SnAlS2F (P4/mmm)

SnAlS2F was modelled from PbAlS2F (P4/mmm; itself a randomly generated crystal) by replacing Pb by Sn.

Method
VASP relaxed the cell in PBEsol, with PBE PAW potentials (F, Al, S, Sn_d), a 520 eV cutoff, Gaussian smearing of 0.1 eV. A copy was also relaxed with the machine-learned potential PET-MAD-S 1.6 and revPBE (GPAW).

Computing times, on virtual CPUs of a shared server
Method | k-points | One run
PBEsol (VASP) | 7×7×9 | not given
revPBE (GPAW) | 7×7×9 | 90 s on 2 CPUs
r2SCAN (VASP) | 7×7×9 | not given
PET-MAD-S 1.6 | n/a | under 1 s on 1 CPU
One run is the wall time to compute the 5-atom cell from scratch, at fixed geometry with those k-points, plus any analysis of its bands, orbitals and charges, which differs between methods.

A machine-learned potential finds that this structure, once disturbed, distorts and gains at least 16 meV per atom. The formation energy's elemental references include the S8 molecule.

Structure
data_SnAlS2F
_symmetry_space_group_name_H-M 'P4/mmm'
_symmetry_Int_Tables_number 123
_cell_length_a 4.752
_cell_length_b 4.752
_cell_length_c 3.703
_cell_angle_alpha 90
_cell_angle_beta 90
_cell_angle_gamma 90
loop_
_atom_site_label
_atom_site_fract_x
_atom_site_fract_y
_atom_site_fract_z
F1 0 0 0.5
Al1 0 0 0
S1 0 0.5 0
Sn1 0.5 0.5 0.5

Al has 2 F at 1.85 and 4 S at 2.38 Å.

Properties
Property | PBEsol | PET-MAD-S 1.6 | revPBE
Formation energy (eV/atom) | −1.365 | −1.477 | −1.177
Volume per atom (Å³) | 16.72 | 17.06 | 17.79
Bulk modulus (GPa) | 95 | 97 | n/a
Shear modulus (GPa) | 60 | 65 | n/a

It has no band gap in PBEsol.

Stability
At 0 K, PET-MAD-S 1.6 finds it unstable, with imaginary vibration at the zone centre (down to 126i cm⁻¹).